Relaxed crystal structures

Na4Li2SnO5 (I4mm), relaxed in r2SCAN+rVV10:
{"group": "I4mm", "cell": {"a": 7.231, "c": 5.2}, "sites": [["Na", "8c", 0.2008, 0.2008, 0], ["Li", "4b", 0, 0.5, 0.1229], ["Sn", "2a", 0, 0, 0.4399], ["O", "2a", 0, 0, 0.8192], ["O", "8d", 0.2822, 0, 0.3497]]}

BaNiSn3 (I4mm), relaxed in r2SCAN+rVV10:
{"group": "I4mm", "cell": {"a": 4.807, "c": 10.91}, "sites": [["Ba", "2a", 0, 0, 0], ["Ni", "2a", 0, 0, 0.6579], ["Sn", "2a", 0, 0, 0.4259], ["Sn", "4b", 0, 0.5, 0.2485]]}

Cs2SnF4 (I4mm), relaxed in r2SCAN+rVV10:
{"group": "I4mm", "cell": {"a": 4.305, "c": 18.212}, "sites": [["Sn", "2a", 0, 0, 0], ["F", "4b", 0, 0.5, 0.0289], ["F", "2a", 0, 0, 0.1147], ["F", "2a", 0, 0, 0.8006], ["Cs", "2a", 0, 0, 0.3326], ["Cs", "2a", 0, 0, 0.6458]]}

Cs3CaSnCl7 (I4mm), relaxed in r2SCAN+rVV10:
{"group": "I4mm", "cell": {"a": 5.434, "c": 27.937}, "sites": [["Cl", "2a", 0, 0, 0], ["Sn", "2a", 0, 0, 0.1023], ["Cl", "2a", 0, 0, 0.2008], ["Cl", "4b", 0, 0.5, 0.0987], ["Ca", "2a", 0, 0, 0.9036], ["Cl", "2a", 0, 0, 0.8076], ["Cl", "4b", 0, 0.5, 0.907], ["Cs", "2a", 0, 0, 0.5018], ["Cs", "2a", 0, 0, 0.6856], ["Cs", "2a", 0, 0, 0.3221]]}

Cs3SrSnCl7 (I4mm), relaxed in r2SCAN+rVV10:
{"group": "I4mm", "cell": {"a": 5.558, "c": 28.187}, "sites": [["Cl", "2a", 0, 0, 0], ["Sn", "2a", 0, 0, 0.0998], ["Cl", "2a", 0, 0, 0.1973], ["Cl", "4b", 0, 0.5, 0.0954], ["Sr", "2a", 0, 0, 0.899], ["Cl", "2a", 0, 0, 0.7988], ["Cl", "4b", 0, 0.5, 0.9037], ["Cs", "2a", 0, 0, 0.5012], ["Cs", "2a", 0, 0, 0.6792], ["Cs", "2a", 0, 0, 0.3171]]}

Cs2SnBrF5 (I4mm), relaxed in r2SCAN+rVV10:
{"group": "I4mm", "cell": {"a": 7.012, "c": 8.171}, "sites": [["Sn", "2a", 0, 0, 0], ["F", "8c", 0.2002, 0.2002, 0.9969], ["F", "2a", 0, 0, 0.7603], ["Br", "2a", 0, 0, 0.314], ["Cs", "4b", 0, 0.5, 0.239]]}

Cs5Ca2Sn2Cl13 (I4mm), relaxed in r2SCAN+rVV10:
{"group": "I4mm", "cell": {"a": 5.44, "c": 49.686}, "sites": [["Cl", "2a", 0, 0, 0], ["Sn", "2a", 0, 0, 0.0569], ["Cl", "2a", 0, 0, 0.112], ["Sn", "2a", 0, 0, 0.1691], ["Cl", "2a", 0, 0, 0.2245], ["Cl", "4b", 0, 0.5, 0.0568], ["Cl", "4b", 0, 0.5, 0.1667], ["Ca", "2a", 0, 0, 0.9463], ["Cl", "2a", 0, 0, 0.8924], ["Ca", "2a", 0, 0, 0.8382], ["Cl", "2a", 0, 0, 0.7843], ["Cl", "4b", 0, 0.5, 0.9465], ["Cl", "4b", 0, 0.5, 0.8402], ["Cs", "2a", 0, 0, 0.5009], ["Cs", "2a", 0, 0, 0.6107], ["Cs", "2a", 0, 0, 0.7157], ["Cs", "2a", 0, 0, 0.3941], ["Cs", "2a", 0, 0, 0.2926]]}
